Relaxed structures: Amm2 BaTiO3(010) on P21/m TiS3(10-1)

3 cells of BaTiO3(010) on 2 of TiS3(10-1), with [10-1] along [010]; the film is strained by −1.5% and −2.6% in the plane and +1.3% along its normal. The learned potential PET-MAD placed the film on the substrate, for up to three pairs of terminations. DFT then relaxed up to 6 Å on each side of the interface, with the rest of the substrate held and the rest of the film rigid, and the same atoms of each slab alone.

The interface (21 Ba, 63 O, 60 S and 41 Ti atoms), relaxed in r2SCAN+rVV10:
185
Lattice="6.8057 0 0 0 9.5479 0 0 0 56" pbc="T T F"
S 0.852 6.166 6.928
S 4.255 6.166 6.928
S 0.847 2.989 7.109
S 4.25 2.989 7.109
S 2.553 8.893 7.248
S 5.955 8.893 7.248
Ti 2.552 4.705 7.777
Ti 5.955 4.705 7.777
Ti 0.85 7.973 8.8
Ti 4.253 7.973 8.8
S 2.553 0.204 9.098
S 5.956 0.204 9.098
S 0.852 3.477 9.105
S 4.255 3.477 9.105
S 2.554 6.388 9.597
S 5.957 6.388 9.597
S 0.851 8.185 11.466
S 4.253 8.185 11.466
S 0.851 4.786 11.843
S 4.253 4.786 11.843
S 2.552 1.445 11.853
S 5.955 1.445 11.853
Ti 2.552 6.562 12.18
Ti 5.955 6.562 12.18
Ti 0.851 0.463 13.383
Ti 4.253 0.463 13.383
S 2.552 2.239 13.721
S 5.955 2.239 13.721
S 0.851 5.58 13.71
S 4.253 5.58 13.71
S 2.552 8.388 14.098
S 5.955 8.388 14.098
S 0.851 0.649 16.03
S 4.253 0.649 16.03
S 2.552 3.457 16.417
S 5.955 3.457 16.417
S 0.851 6.798 16.407
S 4.253 6.798 16.407
Ti 2.552 8.574 16.744
Ti 5.955 8.574 16.744
Ti 0.851 2.474 17.947
Ti 4.253 2.474 17.947
S 2.552 4.25 18.285
S 5.955 4.25 18.285
S 0.851 7.592 18.275
S 4.253 7.592 18.275
S 2.552 0.852 18.662
S 5.955 0.852 18.662
S 0.851 2.661 20.594
S 4.253 2.661 20.594
S 2.552 5.469 20.981
S 5.955 5.469 20.981
S 0.851 8.81 20.971
S 4.253 8.81 20.971
Ti 2.552 1.038 21.309
Ti 5.955 1.038 21.309
Ti 0.851 4.486 22.511
Ti 4.253 4.486 22.511
S 0.851 0.056 22.839
S 4.253 0.056 22.839
S 2.552 6.262 22.849
S 5.955 6.262 22.849
S 2.543 2.859 23.218
S 5.966 2.862 23.231
S 4.261 4.674 25.069
S 0.84 4.676 25.172
S 4.304 1.31 25.517
S 0.86 1.274 25.647
S 6.133 7.339 25.598
S 2.607 7.686 25.641
Ti 2.56 3.065 25.843
Ti 5.947 3.082 25.89
Ti 4.286 6.402 26.874
Ti 0.909 6.468 27.264
S 4.197 2.112 27.392
S 5.861 8.323 27.373
S 0.822 2.172 27.478
S 2.632 4.876 27.598
S 2.608 8.181 27.63
S 5.866 4.907 27.95
O 1.042 6.558 29.34
O 3.227 3.145 29.616
O 5.506 9.541 29.564
Ba 3.255 0.805 30.478
Ba 0.984 4.055 30.468
Ba 5.547 7.165 30.561
O 5.652 2.501 30.71
O 3.346 5.7 30.685
O 1.114 8.887 30.712
Ti 6.505 0.732 30.789
Ti 4.264 3.907 30.785
Ti 2.006 7.125 30.795
O 3.346 8.05 32.048
O 1.109 1.729 32.06
O 5.628 4.883 32.096
O 1.019 6.431 32.107
O 5.594 0.08 32.214
O 3.347 3.285 32.231
O 3.301 0.854 33.537
Ti 2.055 2.395 33.51
O 1.035 4.062 33.55
Ti 6.578 5.558 33.548
O 5.57 7.231 33.536
Ti 4.321 8.76 33.536
Ba 5.532 2.427 33.578
Ba 3.255 5.613 33.576
Ba 0.991 8.8 33.578
O 1.024 1.659 34.93
O 5.559 4.848 34.944
O 3.292 8.024 34.932
O 5.557 0.064 35.026
O 3.3 3.256 35.035
O 1.03 6.447 35.011
Ba 3.251 0.823 36.415
Ti 6.613 0.76 36.415
O 5.557 2.475 36.414
Ti 4.345 3.943 36.415
Ba 0.982 4.005 36.415
O 3.288 5.658 36.414
Ti 2.076 7.125 36.415
Ba 5.519 7.188 36.415
O 1.02 8.84 36.414
O 5.577 0.097 37.833
O 3.309 3.28 37.833
O 1.04 6.463 37.833
O 1.038 1.689 37.868
O 5.575 4.872 37.868
O 3.307 8.054 37.868
O 3.288 0.884 39.285
Ti 2.076 2.351 39.286
Ba 5.519 2.414 39.285
O 1.02 4.066 39.285
Ti 6.613 5.534 39.286
Ba 3.251 5.596 39.285
O 5.557 7.249 39.285
Ti 4.345 8.717 39.286
Ba 0.982 8.779 39.285
O 5.575 0.098 40.739
O 1.04 1.689 40.703
O 3.307 3.28 40.739
O 5.577 4.871 40.703
O 1.038 6.463 40.739
O 3.309 8.054 40.703
Ba 3.251 0.823 42.156
Ti 6.613 0.76 42.157
O 5.557 2.475 42.156
Ti 4.345 3.943 42.157
Ba 0.982 4.005 42.156
O 3.288 5.658 42.156
Ti 2.076 7.125 42.157
Ba 5.519 7.188 42.156
O 1.02 8.84 42.156
O 5.577 0.097 43.574
O 1.038 1.689 43.609
O 3.309 3.28 43.574
O 5.575 4.872 43.609
O 1.04 6.463 43.574
O 3.307 8.054 43.609
O 3.295 0.885 45.033
Ti 2.056 2.378 45.044
Ba 5.529 2.435 44.991
O 1.027 4.067 45.033
Ba 3.26 5.618 44.991
Ti 6.593 5.561 45.044
O 5.564 7.25 45.033
Ti 4.324 8.743 45.044
Ba 0.992 8.8 44.991
O 5.577 0.093 46.401
O 3.309 3.276 46.401
O 1.04 6.458 46.401
O 1.094 1.718 46.495
O 5.631 4.901 46.495
O 3.363 8.083 46.495
Ti 6.5 0.742 47.808
Ti 4.231 3.925 47.808
Ti 1.963 7.107 47.808
O 5.667 2.54 47.911
O 3.399 5.722 47.911
O 1.13 8.905 47.911
Ba 3.278 0.855 48.038
Ba 1.009 4.037 48.038
Ba 5.546 7.22 48.038
O 5.529 0.048 49.083
O 3.261 3.231 49.083
O 0.992 6.413 49.083

The strained slab of Amm2 BaTiO3(010) alone (21 Ba, 63 O and 21 Ti atoms), relaxed in r2SCAN+rVV10:
105
Lattice="6.8057 0 0 0 9.5479 0 0 0 33.6" pbc="T T F"
O 5.511 0.039 7.011
O 3.243 3.222 7.011
O 0.974 6.404 7.011
Ba 3.269 0.852 8.071
Ba 1 4.035 8.071
Ba 5.537 7.218 8.07
O 5.661 2.538 8.173
O 3.393 5.72 8.173
O 1.124 8.903 8.173
Ti 6.494 0.739 8.269
Ti 4.226 3.921 8.269
Ti 1.957 7.104 8.269
O 1.092 1.715 9.59
O 5.629 4.898 9.59
O 3.36 8.08 9.59
O 5.58 0.09 9.688
O 3.312 3.273 9.688
O 1.043 6.456 9.688
Ti 2.042 2.394 11.047
Ti 6.579 5.577 11.047
Ti 4.311 8.759 11.047
O 3.301 0.879 11.051
Ba 5.525 2.441 11.085
O 1.033 4.062 11.051
Ba 3.256 5.623 11.085
O 5.57 7.244 11.051
Ba 0.988 8.806 11.085
O 5.564 0.085 12.536
O 1.02 1.671 12.45
O 3.296 3.268 12.536
O 5.557 4.854 12.45
O 1.027 6.45 12.536
O 3.289 8.037 12.45
Ba 3.249 0.833 13.929
Ti 6.612 0.771 13.929
O 5.555 2.486 13.928
Ba 0.981 4.016 13.929
Ti 4.343 3.953 13.929
O 3.287 5.668 13.928
Ti 2.075 7.136 13.929
Ba 5.518 7.199 13.929
O 1.018 8.851 13.928
O 5.576 0.108 15.347
O 3.307 3.291 15.347
O 1.039 6.473 15.347
O 1.037 1.7 15.382
O 5.574 4.882 15.382
O 3.305 8.065 15.382
O 3.287 0.894 16.799
Ti 2.075 2.362 16.8
Ba 5.518 2.425 16.799
O 1.018 4.077 16.799
Ti 6.612 5.545 16.8
Ba 3.249 5.607 16.799
O 5.555 7.26 16.799
Ti 4.343 8.727 16.8
Ba 0.981 8.79 16.799
O 1.039 1.699 18.217
O 5.576 4.882 18.217
O 3.307 8.065 18.217
O 5.574 0.108 18.253
O 3.305 3.291 18.253
O 1.037 6.473 18.253
Ba 3.249 0.833 19.67
Ti 6.612 0.771 19.671
O 5.555 2.486 19.67
Ba 0.981 4.016 19.67
Ti 4.343 3.953 19.671
O 3.287 5.668 19.67
Ti 2.075 7.136 19.671
Ba 5.518 7.199 19.67
O 1.018 8.851 19.67
O 5.576 0.108 21.088
O 1.037 1.7 21.123
O 3.307 3.291 21.088
O 5.574 4.882 21.123
O 1.039 6.473 21.088
O 3.305 8.065 21.123
O 3.294 0.895 22.547
Ba 5.527 2.446 22.505
O 1.025 4.078 22.547
Ba 3.259 5.628 22.505
O 5.563 7.261 22.547
Ba 0.99 8.811 22.505
Ti 2.054 2.389 22.558
Ti 6.591 5.571 22.558
Ti 4.323 8.754 22.558
O 5.576 0.104 23.915
O 3.307 3.286 23.915
O 1.039 6.469 23.915
O 1.093 1.729 24.008
O 5.63 4.911 24.008
O 3.361 8.094 24.008
Ti 6.498 0.753 25.322
Ti 4.23 3.936 25.322
Ti 1.961 7.118 25.322
O 5.666 2.55 25.425
O 3.397 5.733 25.425
O 1.129 8.916 25.425
Ba 3.276 0.865 25.552
Ba 1.008 4.048 25.552
Ba 5.545 7.231 25.552
O 5.528 0.059 26.597
O 3.259 3.241 26.597
O 0.991 6.424 26.597
